Relaxed structures: P-3m1 Mg3Sb2(0001) on Cmc21 Sr2Nb2O7(010)

5 cells of Mg3Sb2(0001) on 4 of Sr2Nb2O7(010), with [1-100] along [100]; the film is strained by +0.3% and +0.2% in the plane and −0.1% along its normal. The learned potential PET-MAD placed the film on the substrate, for up to three pairs of terminations. DFT then relaxed up to 6 Å on each side of the interface, with the rest of the substrate held and the rest of the film rigid, and the same atoms of each slab alone.

The interface (60 Mg, 32 Nb, 112 O, 40 Sb and 32 Sr atoms), relaxed in r2SCAN+rVV10:
276
Lattice="-7.9218 0 0 -3.9609 -11.4264 0 0 0 67.2" pbc="T T F"
O -7.919 -10.383 6.978
O -3.958 -10.383 6.978
O -7.919 -4.669 6.978
O -3.958 -4.669 6.978
O -7.919 -7.535 7.356
O -3.958 -7.535 7.356
O -7.919 -1.821 7.356
O -3.958 -1.821 7.356
Sr -9.9 -9.018 7.667
Sr -5.94 -9.018 7.667
Sr -5.94 -3.305 7.667
Sr -1.979 -3.305 7.667
Nb -7.917 -5.97 8.249
Nb -3.957 -5.97 8.249
Nb -7.917 -0.257 8.249
Nb -3.957 -0.257 8.249
O -9.9 -5.761 8.631
O -5.94 -5.761 8.631
O -5.94 -0.048 8.631
O -1.979 -0.048 8.631
O -7.92 -9.677 9.658
O -3.959 -9.677 9.658
O -7.92 -3.964 9.658
O -3.959 -3.964 9.658
O -7.92 -6.82 10.203
O -3.959 -6.82 10.203
O -7.92 -1.106 10.203
O -3.959 -1.106 10.203
Nb -7.91 -8.55 11.114
Nb -3.949 -8.55 11.114
Nb -7.91 -2.836 11.114
Nb -3.949 -2.836 11.114
Sr -9.897 -11.405 11.265
Sr -5.936 -11.405 11.265
O -9.901 -8.434 11.348
O -5.94 -8.434 11.348
Sr -5.936 -5.692 11.265
Sr -1.975 -5.692 11.265
O -5.94 -2.72 11.348
O -1.979 -2.72 11.348
O -7.922 -10.002 12.455
O -3.961 -10.002 12.455
O -7.922 -4.289 12.455
O -3.961 -4.289 12.455
O -7.922 -7.146 12.871
O -3.961 -7.146 12.871
O -7.922 -1.433 12.871
O -3.961 -1.433 12.871
O -9.902 -11.284 13.966
O -5.941 -11.284 13.966
Sr -9.902 -8.552 14.04
Sr -5.941 -8.552 14.04
O -5.941 -5.571 13.966
O -1.98 -5.571 13.966
Sr -5.941 -2.838 14.04
Sr -1.98 -2.838 14.04
Nb -7.922 -11.42 14.217
Nb -3.961 -11.42 14.217
Nb -7.922 -5.707 14.217
Nb -3.961 -5.707 14.217
O -7.922 -9.686 15.135
O -3.961 -9.686 15.135
O -7.922 -3.973 15.135
O -3.961 -3.973 15.135
O -7.922 -6.869 15.637
O -3.961 -6.869 15.637
O -7.922 -1.156 15.637
O -3.961 -1.156 15.637
O -9.902 -8.544 16.69
O -5.941 -8.544 16.69
O -5.941 -2.831 16.69
O -1.98 -2.831 16.69
Nb -7.922 -8.737 16.992
Nb -3.961 -8.737 16.992
Nb -7.922 -3.024 16.992
Nb -3.961 -3.024 16.992
O -7.922 -10.247 18.004
O -3.961 -10.247 18.004
O -7.922 -4.534 18.004
O -3.961 -4.534 18.004
Sr -9.902 -6.074 18.16
Sr -5.941 -6.074 18.16
Sr -5.941 -0.361 18.16
Sr -1.98 -0.361 18.16
O -7.922 -7.527 18.405
O -3.961 -7.527 18.405
O -7.922 -1.814 18.405
O -3.961 -1.814 18.405
O -9.902 -10.383 20.246
O -5.941 -10.383 20.246
O -5.941 -4.67 20.246
O -1.98 -4.67 20.246
Sr -7.922 -8.931 20.492
Sr -3.961 -8.931 20.492
Sr -7.922 -3.218 20.492
Sr -3.961 -3.218 20.492
O -9.902 -7.39 20.648
O -5.941 -7.39 20.648
O -5.941 -1.677 20.648
O -1.98 -1.677 20.648
Nb -9.902 -5.881 21.66
Nb -5.941 -5.881 21.66
Nb -5.941 -0.167 21.66
Nb -1.98 -0.167 21.66
O -7.922 -11.4 21.962
O -3.961 -11.4 21.962
O -7.922 -5.687 21.962
O -3.961 -5.687 21.962
O -9.902 -9.726 23.014
O -5.941 -9.726 23.014
O -5.941 -4.012 23.014
O -1.98 -4.012 23.014
O -9.902 -6.83 23.517
O -5.941 -6.83 23.517
O -5.941 -1.117 23.517
O -1.98 -1.117 23.517
Nb -9.902 -8.563 24.435
Nb -5.941 -8.563 24.435
Nb -5.941 -2.85 24.435
Nb -1.98 -2.85 24.435
Sr -7.922 -11.408 24.611
Sr -3.961 -11.408 24.611
Sr -7.922 -5.695 24.611
Sr -3.961 -5.695 24.611
O -7.922 -8.428 24.686
O -3.961 -8.428 24.686
O -7.922 -2.715 24.686
O -3.961 -2.715 24.686
O -9.902 -10.002 25.781
O -5.941 -10.002 25.781
O -5.941 -4.289 25.781
O -1.98 -4.289 25.781
O -9.902 -7.146 26.197
O -5.941 -7.146 26.197
O -5.941 -1.433 26.197
O -1.98 -1.433 26.197
O -7.924 -11.244 27.206
O -3.961 -5.487 27.214
Sr -7.94 -8.53 27.335
Sr -7.935 -2.863 27.286
O -3.96 -11.331 27.424
Sr -3.945 -8.526 27.423
O -7.921 -5.65 27.372
Sr -3.954 -2.806 27.371
Nb -9.876 -11.385 27.518
Nb -5.967 -11.378 27.512
Nb -5.916 -5.705 27.52
Nb -2.003 -5.693 27.527
O -5.985 -9.639 28.433
O -5.948 -3.948 28.438
O -1.98 -3.944 28.444
O -9.844 -9.696 28.489
O -10.169 -6.882 28.922
O -5.663 -6.834 28.968
O -5.74 -1.105 28.988
O -2.196 -1.082 28.971
O -7.936 -2.63 29.817
O -7.925 -8.309 29.993
O -3.95 -8.829 30.067
O -3.961 -2.997 30.143
Nb -6.039 -3.008 30.247
Nb -6 -8.683 30.316
Nb -1.939 -3.028 30.31
Nb -9.907 -8.623 30.361
Sr -7.918 -0.119 30.904
Sr -3.983 -5.844 31.047
Sr -3.978 -0.452 30.971
O -6.124 -10.256 31.159
O -1.79 -4.562 31.203
O -9.712 -10.166 31.425
O -6.136 -4.456 31.355
O -10.043 -7.365 31.638
O -6.062 -1.775 31.658
O -1.858 -1.7 31.66
O -5.801 -7.499 31.772
Sr -7.943 -6.073 32.051
Mg -5.823 -3.107 33.25
Mg -9.641 -10.075 33.446
Mg -1.761 -1.502 33.628
Mg -5.481 -8.018 33.69
Sb -4.314 -10.49 34.402
Sb -4.409 -5.445 34.416
Sb -4.352 -0.967 34.529
Sb -8.177 -8.109 34.748
Sb -8.191 -3.565 34.696
Mg -9.725 -5.834 35.216
Mg -3.284 -3.142 36.099
Mg -6.863 -10.385 36.176
Mg -6.92 -1.314 36.169
Mg -10.841 -8.728 36.35
Mg -6.635 -5.793 36.252
Sb -5.468 -8.234 37.939
Sb -9.447 -10.572 38.018
Sb -9.444 -5.981 38.045
Sb -5.499 -3.652 38.015
Sb -1.548 -1.372 37.959
Mg -4.175 -10.526 38.967
Mg -8.136 -8.241 38.967
Mg -4.175 -5.956 38.967
Mg -8.136 -3.67 38.967
Mg -4.175 -1.385 38.967
Mg -9.456 -10.526 40.883
Mg -5.495 -8.241 40.883
Mg -9.456 -5.956 40.883
Mg -5.495 -3.67 40.883
Mg -1.534 -1.385 40.883
Sb -4.175 -10.526 41.887
Sb -8.136 -8.241 41.887
Sb -4.175 -5.956 41.887
Sb -8.136 -3.67 41.887
Sb -4.175 -1.385 41.887
Mg -6.816 -10.526 43.523
Mg -10.777 -8.241 43.523
Mg -6.816 -5.956 43.523
Mg -2.855 -3.67 43.523
Mg -6.816 -1.385 43.523
Sb -9.456 -10.526 45.16
Sb -5.495 -8.241 45.16
Sb -9.456 -5.956 45.16
Sb -5.495 -3.67 45.16
Sb -1.534 -1.385 45.16
Mg -4.175 -10.526 46.164
Mg -8.136 -8.241 46.164
Mg -4.175 -5.956 46.164
Mg -8.136 -3.67 46.164
Mg -4.175 -1.385 46.164
Mg -9.456 -10.526 48.08
Mg -5.495 -8.241 48.08
Mg -9.456 -5.956 48.08
Mg -5.495 -3.67 48.08
Mg -1.534 -1.385 48.08
Sb -4.175 -10.526 49.085
Sb -8.136 -8.241 49.085
Sb -4.175 -5.956 49.085
Sb -8.136 -3.67 49.085
Sb -4.175 -1.385 49.085
Mg -6.816 -10.526 50.721
Mg -10.777 -8.241 50.721
Mg -6.816 -5.956 50.721
Mg -2.855 -3.67 50.721
Mg -6.816 -1.385 50.721
Sb -9.456 -10.526 52.358
Sb -5.495 -8.241 52.358
Sb -9.456 -5.956 52.358
Sb -5.495 -3.67 52.358
Sb -1.534 -1.385 52.358
Mg -4.175 -10.526 53.362
Mg -8.136 -8.241 53.362
Mg -4.175 -5.956 53.362
Mg -8.136 -3.67 53.362
Mg -4.175 -1.385 53.362
Mg -9.456 -10.526 55.278
Mg -5.495 -8.241 55.278
Mg -9.456 -5.956 55.278
Mg -5.495 -3.67 55.278
Mg -1.534 -1.385 55.278
Sb -4.175 -10.527 56.28
Sb -8.136 -8.242 56.28
Sb -4.175 -5.956 56.28
Sb -8.136 -3.671 56.28
Sb -4.175 -1.386 56.28
Mg -6.811 -10.526 57.866
Mg -10.772 -8.24 57.866
Mg -6.811 -5.955 57.866
Mg -2.85 -3.67 57.866
Mg -6.811 -1.385 57.866
Sb -9.463 -10.528 59.603
Sb -5.502 -8.242 59.603
Sb -9.463 -5.957 59.603
Sb -5.502 -3.672 59.603
Sb -1.541 -1.387 59.603
Mg -4.183 -10.525 60.303
Mg -8.144 -8.24 60.303
Mg -4.183 -5.955 60.303
Mg -8.144 -3.67 60.303
Mg -4.183 -1.384 60.303

The strained slab of P-3m1 Mg3Sb2(0001) alone (60 Mg and 40 Sb atoms), relaxed in r2SCAN+rVV10:
100
Lattice="-7.9218 0 0 -3.9609 -11.4264 0 0 0 40.32" pbc="T T F"
Mg -9.479 -10.514 6.948
Mg -5.518 -8.228 6.948
Mg -9.479 -5.943 6.948
Mg -5.518 -3.658 6.948
Mg -1.557 -1.372 6.948
Sb -4.198 -10.513 7.624
Sb -8.159 -8.228 7.624
Sb -4.198 -5.943 7.624
Sb -8.159 -3.658 7.624
Sb -4.198 -1.372 7.624
Mg -6.84 -10.519 9.37
Mg -2.879 -8.233 9.37
Mg -6.84 -5.948 9.37
Mg -2.879 -3.663 9.37
Mg -6.84 -1.377 9.37
Sb -9.486 -10.52 10.996
Sb -5.525 -8.234 10.996
Sb -9.486 -5.949 10.996
Sb -5.525 -3.664 10.996
Sb -1.564 -1.379 10.996
Mg -4.204 -10.52 11.995
Mg -8.165 -8.235 11.995
Mg -4.204 -5.95 11.995
Mg -8.165 -3.664 11.995
Mg -4.204 -1.379 11.995
Mg -9.485 -10.52 13.911
Mg -5.524 -8.235 13.911
Mg -9.485 -5.95 13.911
Mg -5.524 -3.664 13.911
Mg -1.563 -1.379 13.911
Sb -4.204 -10.52 14.916
Sb -8.165 -8.235 14.916
Sb -4.204 -5.95 14.916
Sb -8.165 -3.664 14.916
Sb -4.204 -1.379 14.916
Mg -6.844 -10.52 16.552
Mg -2.884 -8.235 16.552
Mg -6.844 -5.95 16.552
Mg -2.884 -3.664 16.552
Mg -6.844 -1.379 16.552
Sb -9.485 -10.52 18.188
Sb -5.524 -8.235 18.188
Sb -9.485 -5.95 18.188
Sb -5.524 -3.664 18.188
Sb -1.563 -1.379 18.188
Mg -4.204 -10.52 19.193
Mg -8.165 -8.235 19.193
Mg -4.204 -5.95 19.193
Mg -8.165 -3.664 19.193
Mg -4.204 -1.379 19.193
Mg -9.485 -10.52 21.109
Mg -5.524 -8.235 21.109
Mg -9.485 -5.95 21.109
Mg -5.524 -3.664 21.109
Mg -1.563 -1.379 21.109
Sb -4.204 -10.52 22.114
Sb -8.165 -8.235 22.114
Sb -4.204 -5.95 22.114
Sb -8.165 -3.664 22.114
Sb -4.204 -1.379 22.114
Mg -6.844 -10.52 23.75
Mg -2.884 -8.235 23.75
Mg -6.844 -5.95 23.75
Mg -2.884 -3.664 23.75
Mg -6.844 -1.379 23.75
Sb -9.485 -10.52 25.386
Sb -5.524 -8.235 25.386
Sb -9.485 -5.95 25.386
Sb -5.524 -3.664 25.386
Sb -1.563 -1.379 25.386
Mg -4.204 -10.52 26.391
Mg -8.165 -8.235 26.391
Mg -4.204 -5.95 26.391
Mg -8.165 -3.664 26.391
Mg -4.204 -1.379 26.391
Mg -9.485 -10.52 28.307
Mg -5.524 -8.235 28.307
Mg -9.485 -5.95 28.307
Mg -5.524 -3.664 28.307
Mg -1.563 -1.379 28.307
Sb -4.204 -10.521 29.309
Sb -8.165 -8.236 29.309
Sb -4.204 -5.95 29.309
Sb -8.165 -3.665 29.309
Sb -4.204 -1.38 29.309
Mg -6.84 -10.52 30.895
Mg -2.879 -8.234 30.895
Mg -6.84 -5.949 30.895
Mg -2.879 -3.664 30.895
Mg -6.84 -1.379 30.895
Sb -9.492 -10.522 32.632
Sb -5.531 -8.236 32.632
Sb -9.492 -5.951 32.632
Sb -5.531 -3.666 32.632
Sb -1.57 -1.381 32.632
Mg -4.212 -10.52 33.331
Mg -8.172 -8.234 33.331
Mg -4.212 -5.949 33.331
Mg -8.172 -3.664 33.331
Mg -4.212 -1.378 33.331
